Relaxed structures: Fm-3m TaC(100) on F-43m ZnS(110)

6 cells of TaC(100) on 3 of ZnS(110), with [011] along [1-1-2]; the film is strained by +4.4% and −1.6% in the plane and −0.2% along its normal. The learned potential PET-MAD placed the film on the substrate, for up to three pairs of terminations. DFT then relaxed up to 6 Å on each side of the interface, with the rest of the substrate held and the rest of the film rigid, and the same atoms of each slab alone.

The strained slab of Fm-3m TaC(100) alone (36 C and 36 Ta atoms), relaxed in r2SCAN+rVV10:
72
Lattice="3.7975 5.3705 0 -7.595 5.3705 0 0 0 25.6" pbc="T T F"
C 1.147 2.524 7.198
C -1.385 4.314 7.198
C 3.046 5.21 7.198
C -3.916 6.105 7.198
C 0.514 7 7.198
C -2.018 8.79 7.198
Ta -1.068 2.077 7.389
Ta -3.6 3.867 7.389
Ta 0.83 4.762 7.389
Ta -6.132 5.657 7.389
Ta -1.701 6.552 7.389
Ta -4.233 8.342 7.389
C -1.068 2.077 9.451
Ta 1.147 2.524 9.504
C -3.6 3.867 9.451
Ta -1.385 4.315 9.504
C 0.831 4.762 9.451
Ta 3.046 5.21 9.504
C -6.132 5.657 9.451
Ta -3.916 6.105 9.504
C -1.701 6.552 9.451
Ta 0.514 7 9.504
C -4.233 8.342 9.451
Ta -2.018 8.79 9.504
Ta -1.067 2.08 11.656
C 1.148 2.527 11.705
Ta -3.599 3.87 11.656
C -1.384 4.317 11.705
Ta 0.831 4.765 11.656
C 3.047 5.212 11.705
Ta -6.131 5.66 11.656
C -3.916 6.107 11.705
Ta -1.7 6.555 11.656
C 0.515 7.003 11.705
Ta -4.232 8.345 11.656
C -2.017 8.793 11.705
C -1.068 2.077 13.904
Ta 1.147 2.525 13.904
C -3.6 3.867 13.904
Ta -1.385 4.315 13.904
C 0.831 4.762 13.904
Ta 3.046 5.21 13.904
C -6.131 5.657 13.904
Ta -3.916 6.105 13.904
C -1.701 6.552 13.904
Ta 0.514 7 13.904
C -4.233 8.342 13.904
Ta -2.018 8.79 13.904
Ta -1.068 2.076 16.07
C 1.146 2.522 16.143
Ta -3.6 3.866 16.07
C -1.385 4.312 16.143
Ta 0.831 4.761 16.07
C 3.045 5.208 16.143
Ta -6.131 5.656 16.07
C -3.917 6.103 16.143
Ta -1.701 6.551 16.07
C 0.514 6.998 16.143
Ta -4.233 8.342 16.07
C -2.018 8.788 16.143
Ta 1.148 2.525 18.194
Ta -1.383 4.315 18.194
Ta 3.047 5.21 18.194
Ta -3.915 6.105 18.194
Ta 0.515 7 18.194
Ta -2.016 8.79 18.194
C -1.068 2.075 18.403
C -3.599 3.865 18.403
C 0.831 4.76 18.403
C -6.131 5.655 18.403
C -1.7 6.55 18.403
C -4.232 8.34 18.403
